Relaxed structures from a DFT study of Cl on O's site in amorphous Ga-Zn oxide (Ga:Zn = 1:5)

They can include metastable forms and reference structures, such as a clean host or a free molecule. Learned potentials proposed many of the starting structures, and made any amorphous part.

A periodic cell (ClGa12O77Zn60, charge +1), relaxed in r2SCAN:
150
Lattice="12.4148 0 0 0 12.4148 0 0 0 12.4148" pbc="T T T"
Ga 0.317 11.389 0.219
Zn 11.029 8.337 0.255
Zn 9.102 6.002 0.773
Zn 10.692 1.41 0.882
O 1.422 4.917 0.924
O 9.294 7.928 1.01
O 0.35 8.358 1.04
Zn 5.339 0.265 1.131
Cl 4.426 5.052 1.118
Zn 1.269 6.821 1.178
Zn 7.511 9.447 1.188
O 5.951 8.184 1.335
O 3.502 0.594 1.438
O 10.832 5.071 1.362
O 9.695 12.2 1.532
Zn 6.678 3.323 1.647
O 7.597 5.149 1.672
O 6.27 11.035 1.707
O 6.704 1.399 1.954
Zn 6.117 6.393 2.018
O 0.605 11.326 2.065
Zn 7.803 12.161 2.465
O 11.321 2.106 2.641
Ga 2.199 4.669 2.61
Zn 0.446 9.449 2.583
Zn 2.699 11.721 2.595
Ga 11.278 4.002 2.802
Zn 5.261 9.738 2.785
O 2.24 6.516 2.937
Zn 9.328 8.27 2.91
O 8.477 10.152 3.049
Zn 0.198 0.644 3.087
Zn 10.262 11.1 3.187
O 3.454 10.127 3.268
O 3.456 3.631 3.47
O 0.526 4.425 3.546
Zn 8.273 4.847 3.5
O 10.945 9.258 3.455
O 6.643 3.661 3.738
O 1.937 0.638 3.86
O 5.245 6.117 3.864
O 8.416 6.822 3.889
Zn 6.599 1.672 3.98
O 9.915 4.012 4.042
O 8.301 0.736 4.231
Zn 10.102 1.521 4.232
Ga 3.106 1.948 4.311
O 0.97 8.721 4.328
Ga 5.044 4.289 4.409
Zn 0.832 6.648 4.385
Zn 3.532 6.858 4.406
O 11.312 12.239 4.358
O 6.146 9.062 4.464
O 4.825 1.497 4.717
Zn 6.647 7.199 4.755
Zn 2.564 9.705 4.89
Zn 7.856 9.958 4.891
Ga 11.682 8.864 5.104
O 11.534 7.024 5.323
Zn 0.963 4.012 5.41
Zn 9.525 6.977 5.466
O 2.152 5.747 5.615
O 2.299 2.704 5.79
O 3.553 8.214 5.808
Zn 0.149 11.701 5.8
Zn 10.355 3.924 5.964
Zn 5.065 9.384 6.045
O 8.983 8.735 6.144
O 10.066 2.049 6.191
O 4.803 4.269 6.204
Zn 8.395 0.705 6.327
O 1.796 10.635 6.445
O 7.895 11.142 6.423
O 11.585 10.009 6.522
Zn 5.022 1.07 6.583
O 6.866 6.627 6.578
O 4.983 11.341 6.557
O 12.106 4.222 6.782
O 9.75 5.579 6.765
Zn 3.031 4.322 7.001
O 0.304 0.64 7.126
O 6.811 1.523 7.103
Zn 11.786 6.154 7.15
Zn 2.532 7.093 7.076
Zn 9.725 10.349 7.196
Zn 1.846 1.689 7.394
Zn 5.44 5.635 7.459
Zn 7.695 8.157 7.526
Zn 3.217 11.4 7.457
Ga 11.078 1.259 7.565
Zn 8.155 5.42 7.571
Ga 6.492 11.111 7.619
Zn 0.754 9.492 7.684
O 9.82 12.354 7.73
O 0.793 7.485 7.826
O 6.077 9.228 7.791
O 3.595 0.908 7.961
O 3.712 6.043 8.194
O 1.909 3.44 8.384
Zn 6.768 2.8 8.485
O 6.84 4.757 8.66
Zn 0.019 3.943 8.806
O 11.632 5.767 9.129
O 11.446 2.157 9.184
O 8.369 7.32 9.213
O 9.584 9.965 9.198
O 3.614 10.705 9.266
O 6.935 11.679 9.286
Zn 8.848 11.887 9.332
Zn 4.917 9.21 9.373
Zn 3.253 2.797 9.589
O 0.651 9.325 9.636
Ga 0.312 7.294 9.737
Zn 3.939 0.135 9.831
O 5.179 2.85 9.822
O 8.012 2.314 10.001
Zn 10.005 6.416 9.974
Zn 3.492 6.457 10.065
Zn 7.221 6.074 10.174
Zn 11.222 9.725 10.161
Zn 9.896 1.89 10.331
Zn 8.223 9.049 10.259
O 2.379 1.287 10.549
Zn 2.37 9.756 10.582
Zn 0.439 1.684 10.696
O 3.728 8.303 10.696
O 6.334 9.093 10.736
O 1.565 6.492 10.837
O 11.162 7.784 10.78
O 9.739 0.078 10.89
Zn 6.401 1.601 10.879
O 3.311 4.378 10.866
O 5.5 6.075 10.942
O 0.286 3.693 11.007
Zn 6.462 11.011 11.138
Ga 5.146 4.245 11.187
O 8.847 5.477 11.264
O 5.295 0.124 11.415
Zn 8.274 3.643 11.49
Ga 1.672 4.771 11.518
Zn 5.262 7.923 11.928
O 1.935 11.064 11.894
O 8.216 10.301 11.978
O 9.944 2.771 12.127
O 6.442 3.28 12.121
O 11.237 10.364 12.109
Zn 2.724 0.431 12.203
Zn 11.306 4.129 12.214
O 12.314 0.765 12.329
Ga 9.659 11.371 12.285

A periodic cell (ClGa12O77Zn60, charge +1), relaxed in HSE06:
150
Lattice="12.4148 0 0 0 12.4148 0 0 0 12.4148" pbc="T T T"
Ga 0.309 11.387 0.222
Zn 11.057 8.324 0.25
Zn 9.112 5.99 0.767
Zn 10.688 1.4 0.887
O 1.452 4.939 0.921
O 9.33 7.905 1.007
O 0.373 8.361 1.039
Zn 5.342 0.274 1.132
Cl 4.445 5.019 1.127
Zn 1.338 6.851 1.175
Zn 7.488 9.476 1.208
O 5.946 8.191 1.334
O 3.506 0.595 1.429
O 10.838 5.047 1.359
O 9.688 12.19 1.526
Zn 6.656 3.343 1.643
O 7.601 5.156 1.673
O 6.267 11.052 1.739
O 6.701 1.417 1.95
Zn 6.116 6.398 2.008
O 0.598 11.33 2.062
Zn 7.804 12.183 2.466
O 11.315 2.104 2.641
Ga 2.191 4.674 2.612
Zn 0.446 9.452 2.58
Zn 2.7 11.742 2.603
Ga 11.276 3.994 2.802
Zn 5.249 9.754 2.806
O 2.249 6.516 2.941
Zn 9.335 8.264 2.894
O 8.479 10.136 3.047
Zn 0.194 0.641 3.093
Zn 10.261 11.091 3.179
O 3.442 10.144 3.279
O 3.453 3.646 3.471
O 0.524 4.425 3.537
Zn 8.276 4.85 3.496
O 10.948 9.257 3.454
O 6.636 3.674 3.738
O 1.938 0.671 3.844
O 5.246 6.127 3.861
O 8.422 6.823 3.895
Zn 6.592 1.69 3.972
O 9.919 4.015 4.04
O 8.291 0.74 4.231
Zn 10.1 1.509 4.241
Ga 3.109 1.963 4.31
O 0.964 8.719 4.325
Ga 5.042 4.304 4.399
Zn 0.833 6.655 4.386
Zn 3.535 6.861 4.412
O 11.309 12.233 4.356
O 6.145 9.062 4.472
O 4.818 1.491 4.711
Zn 6.656 7.2 4.751
Zn 2.55 9.702 4.897
Zn 7.857 9.951 4.892
Ga 11.68 8.862 5.097
O 11.533 7.031 5.324
Zn 0.961 4.015 5.402
Zn 9.528 6.975 5.472
O 2.146 5.75 5.611
O 2.3 2.713 5.785
O 3.546 8.22 5.809
Zn 0.132 11.702 5.821
Zn 10.356 3.922 5.96
O 8.979 8.731 6.148
Zn 5.071 9.37 6.056
O 10.065 2.048 6.197
O 4.798 4.28 6.189
Zn 8.39 0.706 6.333
O 7.899 11.138 6.426
O 11.58 10.003 6.513
O 1.79 10.638 6.453
Zn 5.026 1.054 6.573
O 6.855 6.633 6.579
O 4.987 11.332 6.564
O 12.106 4.221 6.774
O 9.744 5.571 6.765
Zn 3.03 4.324 6.992
O 0.298 0.656 7.125
O 6.806 1.526 7.101
Zn 11.785 6.148 7.148
Zn 2.531 7.086 7.074
Zn 9.725 10.344 7.199
Zn 1.851 1.696 7.388
Zn 5.439 5.62 7.459
Zn 7.691 8.156 7.53
Zn 3.221 11.395 7.459
Ga 11.074 1.263 7.57
Zn 8.138 5.431 7.553
Ga 6.496 11.099 7.615
Zn 0.744 9.487 7.679
O 9.823 12.356 7.732
O 0.793 7.484 7.824
O 6.075 9.227 7.797
O 3.59 0.899 7.95
O 3.713 6.047 8.193
O 1.915 3.442 8.383
Zn 6.771 2.791 8.496
O 6.843 4.751 8.655
Zn 0.02 3.938 8.8
O 11.634 5.765 9.126
O 11.442 2.156 9.186
O 8.364 7.318 9.216
O 9.582 9.956 9.201
O 3.61 10.707 9.271
O 6.938 11.67 9.275
Zn 8.852 11.872 9.328
Zn 4.913 9.22 9.385
Zn 3.241 2.807 9.612
O 0.648 9.321 9.628
Ga 0.313 7.29 9.727
Zn 3.941 0.139 9.819
O 5.172 2.855 9.828
O 8.013 2.306 10.003
Zn 10.007 6.422 9.971
Zn 3.493 6.455 10.066
Zn 7.23 6.055 10.171
Zn 11.224 9.719 10.167
Zn 9.895 1.871 10.337
Zn 8.219 9.043 10.268
O 2.387 1.283 10.553
Zn 2.362 9.754 10.58
Zn 0.448 1.685 10.704
O 3.723 8.3 10.701
O 6.329 9.103 10.738
O 1.563 6.488 10.826
O 11.172 7.78 10.772
O 9.72 0.065 10.897
Zn 6.391 1.621 10.893
O 3.314 4.388 10.879
O 5.508 6.072 10.947
O 0.3 3.69 11.017
Zn 6.471 11.019 11.124
Ga 5.147 4.25 11.182
O 8.857 5.464 11.255
O 5.302 0.127 11.414
Zn 8.282 3.632 11.486
Ga 1.673 4.779 11.52
Zn 5.262 7.93 11.924
O 1.92 11.059 11.894
O 8.21 10.296 11.99
O 9.946 2.759 12.125
O 6.447 3.295 12.113
O 11.234 10.364 12.11
Zn 2.721 0.41 12.203
Zn 11.305 4.11 12.209
O 12.305 0.756 12.323
Ga 9.654 11.358 12.286

A periodic cell (Ga12O78Zn60), relaxed in r2SCAN:
150
Lattice="12.4148 0 0 0 12.4148 0 0 0 12.4148" pbc="T T T"
Ga 0.378 11.444 0.237
Zn 11.023 8.287 0.262
Zn 9.062 6.017 0.755
Zn 10.678 1.419 0.916
O 1.618 4.771 0.965
O 9.251 7.922 1.034
O 4.597 5.243 1.227
Zn 7.543 9.452 1.25
Zn 5.387 0.262 1.264
O 10.928 5.098 1.312
O 0.11 7.9 1.331
O 3.529 0.588 1.41
O 5.936 8.225 1.393
O 9.733 12.184 1.559
Zn 6.76 3.325 1.674
O 7.575 5.161 1.675
Zn 0.463 6.134 1.754
O 6.322 11.039 1.837
O 6.797 1.432 1.96
Zn 6.002 6.384 2.019
O 0.633 11.232 2.076
Ga 3.029 4.996 2.161
Zn 0.442 9.324 2.519
Zn 7.855 12.142 2.51
Zn 2.725 11.72 2.556
O 11.362 2.133 2.653
Ga 11.184 4.004 2.83
Zn 5.277 9.701 2.832
Zn 9.374 8.241 2.943
O 2.407 6.529 2.957
Zn 0.224 0.621 3.083
O 8.517 10.113 3.091
Zn 10.293 11.081 3.216
O 3.482 10.153 3.289
O 3.607 3.696 3.359
O 0.209 4.878 3.547
Zn 8.239 4.889 3.542
O 10.959 9.256 3.502
O 1.973 0.678 3.79
O 6.713 3.656 3.791
O 5.278 6.074 3.913
Zn 6.662 1.677 3.998
O 9.807 3.886 4.04
O 8.465 6.809 3.952
O 8.338 0.707 4.237
Zn 10.113 1.545 4.246
Ga 3.102 2.042 4.175
O 0.976 8.666 4.324
Ga 5.094 4.225 4.45
Zn 0.878 6.657 4.363
O 11.329 12.263 4.351
Zn 3.56 6.829 4.49
O 6.173 9.007 4.5
O 4.831 1.605 4.623
Zn 6.673 7.151 4.802
Zn 2.564 9.662 4.861
Zn 7.877 9.908 4.922
Ga 11.71 8.856 5.133
Zn 0.906 4.143 5.219
O 11.511 7.05 5.425
O 2.203 2.818 5.607
Zn 9.529 6.963 5.574
O 2.145 5.784 5.683
Zn 0.114 11.708 5.825
O 3.561 8.223 5.854
Zn 10.363 3.906 5.966
Zn 5.087 9.366 6.066
O 10.059 2.035 6.223
O 4.779 4.225 6.235
O 8.937 8.696 6.232
Zn 8.435 0.677 6.328
O 1.742 10.589 6.397
O 7.935 11.126 6.428
Zn 5.011 1.071 6.464
O 11.551 10.021 6.535
O 5.028 11.325 6.505
O 6.85 6.556 6.635
O 12.133 4.213 6.741
O 9.677 5.494 6.816
Zn 2.965 4.33 6.924
O 6.812 1.484 7.004
O 0.273 0.67 7.122
Zn 2.54 7.117 7.134
Zn 1.781 1.8 7.242
Zn 11.809 6.127 7.159
Zn 9.703 10.32 7.242
Zn 3.201 11.366 7.327
Zn 5.409 5.57 7.498
O 3.43 0.868 7.567
Ga 11.06 1.268 7.62
Zn 8.076 5.265 7.603
Zn 7.651 8.095 7.596
Ga 6.512 11.133 7.604
Zn 0.721 9.496 7.687
O 6.087 9.245 7.814
O 9.818 12.347 7.784
O 0.788 7.497 7.851
O 3.732 6.075 8.243
O 1.949 3.469 8.382
Zn 6.701 2.622 8.518
O 6.758 4.638 8.739
Zn 0.037 3.934 8.802
O 11.609 5.756 9.127
O 11.41 2.19 9.228
O 9.583 9.938 9.244
O 3.654 10.881 9.216
O 8.298 7.295 9.296
O 6.935 11.684 9.285
Zn 4.936 9.37 9.392
Zn 8.84 11.866 9.379
Zn 4.011 0.396 9.458
O 5.034 2.107 9.516
O 0.651 9.359 9.637
Zn 3.296 2.94 9.662
Ga 0.317 7.283 9.732
Zn 9.972 6.42 9.959
O 7.932 2.262 10.094
Zn 3.546 6.608 10.063
Zn 7.134 6.003 10.2
Zn 11.233 9.73 10.195
Zn 8.206 9.049 10.311
Zn 9.853 1.866 10.373
O 2.418 1.32 10.508
Zn 2.38 9.896 10.492
O 1.641 6.444 10.694
O 3.726 8.452 10.681
Zn 0.531 1.702 10.767
O 11.174 7.768 10.78
O 6.328 9.189 10.768
O 9.806 0.036 10.905
Zn 6.224 1.684 11.016
O 0.332 3.728 11.017
O 3.423 4.335 11.041
O 5.474 6.265 11.1
Zn 6.491 11.086 11.186
O 8.825 5.449 11.27
Zn 8.182 3.642 11.469
O 5.34 0.104 11.647
Ga 1.717 4.824 11.553
Ga 4.981 4.693 11.947
O 1.978 11.095 11.9
Zn 3.049 0.34 12.037
Zn 5.226 8.109 11.987
O 8.254 10.301 12.028
O 6.285 3.401 12.125
Zn 11.264 4.08 12.136
O 9.872 2.776 12.175
O 11.312 10.327 12.163
Ga 9.721 11.342 12.317
O 12.276 0.781 12.353

A periodic cell (Ga12O78Zn60), relaxed in HSE06:
150
Lattice="12.4148 0 0 0 12.4148 0 0 0 12.4148" pbc="T T T"
Ga 0.375 11.442 0.24
Zn 11.042 8.28 0.26
Zn 9.061 6.011 0.744
Zn 10.672 1.413 0.918
O 1.635 4.77 0.96
O 9.276 7.906 1.029
O 4.603 5.234 1.231
Zn 5.396 0.27 1.271
O 10.939 5.084 1.309
O 0.128 7.892 1.324
Zn 7.527 9.478 1.263
O 3.537 0.585 1.412
O 5.932 8.235 1.394
O 9.73 12.177 1.553
Zn 6.738 3.34 1.678
O 7.577 5.167 1.677
Zn 0.469 6.123 1.75
O 6.325 11.053 1.866
O 6.799 1.449 1.966
Zn 6.002 6.393 2.013
O 0.629 11.226 2.072
Ga 3.035 4.996 2.16
Zn 0.457 9.313 2.515
Zn 7.86 12.161 2.513
Zn 2.725 11.734 2.566
O 11.357 2.136 2.651
Ga 11.186 4.002 2.827
Zn 5.269 9.714 2.847
Zn 9.378 8.237 2.93
O 2.408 6.519 2.958
Zn 0.223 0.622 3.081
O 8.524 10.104 3.093
Zn 10.302 11.071 3.205
O 3.474 10.163 3.3
O 3.617 3.702 3.36
O 0.204 4.882 3.544
Zn 8.245 4.892 3.537
O 10.965 9.249 3.495
O 1.972 0.707 3.773
O 6.706 3.672 3.793
O 5.279 6.089 3.911
Zn 6.66 1.697 3.997
O 9.815 3.896 4.035
O 8.469 6.811 3.957
O 8.333 0.713 4.241
Ga 3.112 2.05 4.173
Zn 10.116 1.534 4.253
O 0.973 8.661 4.323
O 11.333 12.259 4.344
Ga 5.095 4.249 4.444
Zn 0.876 6.655 4.369
Zn 3.557 6.834 4.487
O 6.174 9.011 4.51
O 4.826 1.583 4.615
Zn 6.682 7.157 4.8
Zn 2.553 9.659 4.867
Zn 7.878 9.906 4.924
Ga 11.709 8.854 5.122
Zn 0.907 4.144 5.214
O 11.509 7.057 5.43
O 2.206 2.823 5.597
Zn 9.531 6.962 5.579
O 2.142 5.785 5.682
Zn 0.101 11.709 5.84
O 3.557 8.228 5.853
Zn 10.362 3.906 5.962
Zn 5.093 9.352 6.078
O 10.06 2.036 6.223
O 4.774 4.236 6.222
O 8.932 8.691 6.237
Zn 8.428 0.678 6.334
O 1.737 10.589 6.404
O 7.937 11.121 6.434
Zn 5.016 1.049 6.452
O 11.549 10.014 6.523
O 5.031 11.313 6.52
O 6.838 6.561 6.636
O 12.133 4.215 6.733
O 9.671 5.487 6.814
Zn 2.962 4.325 6.913
O 6.809 1.493 6.997
O 0.264 0.683 7.119
Zn 2.544 7.11 7.13
Zn 1.784 1.801 7.23
Zn 11.813 6.124 7.158
Zn 9.705 10.312 7.243
Zn 3.201 11.362 7.331
Zn 5.403 5.559 7.503
O 3.427 0.862 7.555
Ga 11.055 1.274 7.62
Zn 8.057 5.269 7.577
Zn 7.648 8.091 7.599
Ga 6.518 11.117 7.606
Zn 0.711 9.488 7.682
O 6.086 9.241 7.824
O 9.821 12.35 7.781
O 0.792 7.495 7.853
O 3.735 6.087 8.246
O 1.953 3.465 8.377
Zn 6.697 2.612 8.524
O 6.759 4.636 8.732
Zn 0.035 3.928 8.794
O 11.61 5.755 9.126
O 11.399 2.196 9.222
O 9.583 9.931 9.246
O 3.646 10.884 9.221
O 8.293 7.299 9.303
O 6.942 11.675 9.277
Zn 3.99 0.406 9.442
Zn 4.931 9.383 9.405
Zn 8.851 11.853 9.373
O 5.026 2.107 9.513
O 0.647 9.354 9.629
Zn 3.289 2.944 9.677
Ga 0.317 7.276 9.726
Zn 9.972 6.426 9.958
O 7.929 2.261 10.095
Zn 3.54 6.607 10.067
Zn 7.136 5.993 10.194
Zn 11.235 9.723 10.2
Zn 8.198 9.049 10.319
Zn 9.85 1.856 10.377
O 2.429 1.319 10.521
Zn 2.371 9.89 10.494
O 1.634 6.438 10.694
O 3.72 8.449 10.681
Zn 0.547 1.705 10.79
O 11.182 7.763 10.775
O 6.32 9.206 10.776
O 9.789 0.032 10.911
Zn 6.208 1.7 11.016
O 0.343 3.724 11.026
O 3.428 4.348 11.043
O 5.483 6.267 11.108
Zn 6.502 11.102 11.178
O 8.828 5.438 11.262
Zn 8.185 3.631 11.469
Ga 1.721 4.825 11.553
O 5.351 0.112 11.659
Ga 4.983 4.702 11.948
O 1.969 11.092 11.899
Zn 3.067 0.313 12.041
Zn 5.223 8.115 11.984
O 8.254 10.299 12.037
O 6.284 3.413 12.125
Zn 11.265 4.068 12.134
O 9.875 2.77 12.172
O 11.31 10.33 12.161
Ga 9.72 11.336 12.315
O 12.268 0.772 12.353

A periodic cell (ClGa12O77Zn60, charge -1), relaxed in r2SCAN:
150
Lattice="12.4148 0 0 0 12.4148 0 0 0 12.4148" pbc="T T T"
Ga 0.323 11.412 0.141
Cl 3.283 8.598 0.204
Zn 11.094 8.212 0.298
Zn 9.05 5.973 0.791
Zn 10.605 1.366 0.874
O 1.696 5.175 0.954
O 9.321 7.879 1.034
Zn 5.346 0.186 1.256
Zn 1.824 7.144 1.255
O 0.255 8.131 1.288
Zn 7.575 9.416 1.297
O 3.477 0.451 1.369
O 10.789 5.004 1.357
O 9.668 12.126 1.54
Zn 6.811 3.24 1.637
O 6.136 8.075 1.571
O 7.609 5.056 1.698
O 6.283 10.97 1.841
Zn 5.801 6.112 1.903
O 6.761 1.357 1.962
O 0.648 11.288 1.99
Zn 7.813 12.089 2.501
O 11.316 2.062 2.615
Zn 0.363 9.459 2.599
Zn 2.725 11.644 2.59
Ga 2.161 4.747 2.669
Ga 11.267 3.962 2.79
Zn 5.278 9.582 2.833
Zn 9.361 8.185 2.934
Zn 0.219 0.596 3.017
O 2.36 6.55 3.11
O 8.497 10.086 3.098
Zn 10.239 11.081 3.234
O 3.471 3.621 3.306
O 3.514 10.113 3.371
O 0.511 4.39 3.509
Zn 8.302 4.809 3.512
O 10.915 9.244 3.507
O 1.948 0.612 3.826
O 6.73 3.595 3.776
O 5.232 5.96 3.85
O 8.48 6.749 3.937
Zn 6.685 1.634 3.994
O 9.942 3.943 4.074
O 8.365 0.68 4.224
Zn 10.157 1.505 4.244
Ga 3.044 1.983 4.255
O 11.358 12.216 4.338
Ga 5.059 4.093 4.379
O 0.927 8.777 4.377
Zn 0.919 6.77 4.498
O 6.189 8.928 4.513
O 4.831 1.682 4.612
Zn 3.604 6.659 4.685
Zn 6.655 7.046 4.699
Zn 2.586 9.615 4.938
Zn 7.879 9.836 4.932
Ga 11.629 8.849 5.153
Zn 0.908 4.102 5.397
O 11.533 7.005 5.372
Zn 9.531 6.897 5.538
O 2.226 2.768 5.707
O 2.106 5.754 5.729
Zn 0.157 11.699 5.83
O 3.579 8.166 5.927
Zn 10.353 3.876 6.005
Zn 5.102 9.335 6.051
O 10.069 1.997 6.218
O 4.748 4.193 6.155
O 9.005 8.659 6.203
Zn 8.453 0.654 6.318
O 7.961 11.104 6.403
Zn 5.013 1.096 6.458
O 11.529 10.028 6.541
O 1.759 10.57 6.462
O 5.035 11.307 6.47
O 6.874 6.517 6.574
O 12.097 4.171 6.829
O 9.718 5.5 6.842
O 6.823 1.446 7.002
Zn 2.967 4.357 7.018
O 0.275 0.662 7.136
Zn 11.817 6.101 7.189
Zn 9.693 10.315 7.261
Zn 1.786 1.788 7.363
Zn 5.452 5.487 7.419
Zn 3.235 11.348 7.369
O 3.449 0.855 7.547
Zn 2.712 7.318 7.502
Zn 7.684 8.055 7.542
Ga 11.064 1.25 7.646
Zn 8.114 5.291 7.633
Ga 6.521 11.132 7.569
Zn 0.686 9.43 7.663
O 0.754 7.431 7.836
O 6.167 9.244 7.763
O 9.807 12.342 7.819
O 3.755 5.802 8.225
Zn 6.727 2.588 8.529
O 1.926 3.445 8.483
O 6.783 4.607 8.705
Zn 0.024 3.923 8.884
O 11.576 5.72 9.182
Zn 4.867 9.294 9.233
O 9.467 9.906 9.24
O 11.395 2.174 9.254
O 8.229 7.263 9.291
O 3.228 8.325 9.274
O 3.747 10.983 9.265
O 6.9 11.656 9.266
Zn 8.793 11.861 9.393
Zn 4.028 0.478 9.452
O 5.033 2.164 9.495
O 0.487 9.332 9.589
Ga 0.3 7.267 9.732
Zn 3.333 3.047 9.784
Zn 9.926 6.396 10.013
Zn 3.588 6.519 10.041
O 7.907 2.263 10.112
Zn 7.043 5.933 10.198
Zn 11.106 9.662 10.203
Zn 2.307 9.891 10.22
Zn 8.044 9.017 10.273
Zn 9.824 1.852 10.381
O 2.45 1.381 10.536
O 1.65 6.439 10.697
O 6.106 9.16 10.747
Zn 0.564 1.691 10.801
O 11.152 7.714 10.816
O 9.694 0.029 10.949
Zn 6.136 1.785 11.07
O 0.351 3.703 11.127
O 5.367 6.326 11.054
Zn 6.356 11.069 11.12
O 3.476 4.373 11.224
O 8.728 5.464 11.28
Zn 8.148 3.637 11.507
O 5.314 0.138 11.644
Ga 1.729 4.832 11.586
O 1.83 11.127 11.614
Zn 3.033 0.224 11.978
O 8.149 10.217 11.991
O 6.238 3.458 12.147
O 11.233 10.306 12.142
O 9.852 2.768 12.156
Zn 11.266 4.074 12.208
Zn 5.483 7.983 12.157
O 12.22 0.764 12.324
Ga 4.932 4.891 12.341
Ga 9.625 11.266 12.303

A periodic cell (ClGa12O77Zn60, charge -1), relaxed in HSE06:
150
Lattice="12.4148 0 0 0 12.4148 0 0 0 12.4148" pbc="T T T"
Ga 0.322 11.411 0.15
Cl 3.279 8.597 0.199
Zn 11.108 8.203 0.292
Zn 9.06 5.961 0.781
Zn 10.6 1.359 0.877
O 1.718 5.168 0.953
O 9.343 7.86 1.031
Zn 5.354 0.201 1.261
Zn 1.829 7.136 1.252
O 0.268 8.132 1.282
Zn 7.56 9.445 1.309
O 3.485 0.456 1.374
O 10.802 4.989 1.355
O 9.664 12.118 1.535
Zn 6.783 3.26 1.64
O 6.131 8.094 1.562
O 7.615 5.062 1.698
Zn 5.812 6.134 1.905
O 6.288 10.99 1.866
O 6.763 1.375 1.965
O 0.639 11.288 1.993
Zn 7.818 12.112 2.503
O 11.303 2.059 2.618
Zn 0.366 9.454 2.596
Zn 2.723 11.667 2.603
Ga 2.159 4.745 2.669
Ga 11.267 3.953 2.789
Zn 5.273 9.605 2.847
Zn 9.364 8.18 2.921
Zn 0.214 0.598 3.023
O 2.351 6.543 3.109
O 8.504 10.075 3.098
Zn 10.245 11.071 3.221
O 3.479 3.633 3.31
O 3.507 10.131 3.381
O 0.515 4.369 3.496
Zn 8.306 4.814 3.507
O 10.918 9.239 3.504
O 1.945 0.646 3.811
O 6.711 3.614 3.771
O 5.228 5.99 3.853
O 8.482 6.752 3.944
Zn 6.671 1.654 3.987
O 9.947 3.954 4.07
O 8.351 0.689 4.228
Zn 10.151 1.491 4.251
Ga 3.057 1.993 4.256
O 11.353 12.21 4.337
Ga 5.053 4.137 4.367
O 0.923 8.776 4.377
Zn 0.914 6.773 4.497
O 6.189 8.937 4.52
O 4.822 1.632 4.606
Zn 3.588 6.673 4.683
Zn 6.663 7.06 4.703
Zn 2.575 9.618 4.942
Zn 7.882 9.836 4.932
Ga 11.629 8.849 5.144
Zn 0.913 4.095 5.385
O 11.532 7.013 5.374
Zn 9.536 6.896 5.544
O 2.235 2.772 5.703
O 2.098 5.749 5.716
Zn 0.141 11.7 5.847
O 3.574 8.176 5.928
Zn 10.356 3.876 5.998
O 4.742 4.196 6.136
Zn 5.111 9.325 6.062
O 10.063 2 6.219
O 9 8.656 6.206
Zn 8.443 0.655 6.322
Zn 5.01 1.064 6.448
O 7.961 11.1 6.409
O 11.524 10.021 6.532
O 1.752 10.572 6.469
O 5.034 11.293 6.491
O 6.863 6.519 6.576
O 12.1 4.173 6.814
O 9.716 5.494 6.84
O 6.813 1.434 7.009
Zn 2.962 4.364 7.01
O 0.263 0.676 7.133
Zn 11.825 6.097 7.185
Zn 9.692 10.309 7.262
Zn 1.788 1.789 7.351
Zn 5.452 5.46 7.419
Zn 3.232 11.343 7.379
O 3.442 0.847 7.545
Zn 2.725 7.328 7.513
Zn 7.679 8.052 7.544
Ga 11.055 1.258 7.645
Zn 8.102 5.3 7.612
Ga 6.526 11.122 7.573
Zn 0.674 9.426 7.658
O 0.761 7.431 7.837
O 6.167 9.241 7.772
O 9.809 12.345 7.815
O 3.756 5.802 8.216
Zn 6.722 2.575 8.537
O 1.928 3.44 8.479
O 6.789 4.599 8.696
Zn 0.021 3.916 8.872
O 11.38 2.184 9.245
O 11.584 5.721 9.177
Zn 4.868 9.305 9.246
O 9.476 9.898 9.242
O 8.23 7.263 9.292
O 3.238 8.321 9.28
O 3.737 10.982 9.275
O 6.913 11.638 9.265
Zn 4.008 0.483 9.445
Zn 8.807 11.846 9.389
O 5.026 2.161 9.497
O 0.491 9.329 9.582
Ga 0.307 7.262 9.725
Zn 3.327 3.043 9.791
Zn 9.931 6.403 10.008
Zn 3.589 6.511 10.036
O 7.905 2.256 10.114
Zn 7.051 5.923 10.19
Zn 11.117 9.657 10.211
Zn 2.301 9.888 10.226
Zn 8.042 9.02 10.275
Zn 9.823 1.842 10.386
O 2.459 1.375 10.551
O 1.647 6.434 10.695
Zn 0.581 1.697 10.829
O 11.166 7.71 10.808
O 6.108 9.168 10.754
O 9.689 0.021 10.952
Zn 6.126 1.79 11.069
O 0.363 3.701 11.138
O 5.376 6.324 11.05
Zn 6.365 11.077 11.118
O 3.476 4.378 11.221
O 8.739 5.449 11.268
Zn 8.15 3.626 11.503
Ga 1.733 4.834 11.587
O 1.828 11.121 11.629
O 5.321 0.139 11.653
Zn 3.045 0.205 11.988
O 8.152 10.218 11.999
O 6.24 3.462 12.145
O 11.234 10.31 12.142
O 9.853 2.759 12.156
Zn 11.263 4.059 12.203
Zn 5.474 7.984 12.15
O 12.215 0.757 12.328
Ga 4.934 4.894 12.332
Ga 9.627 11.261 12.301
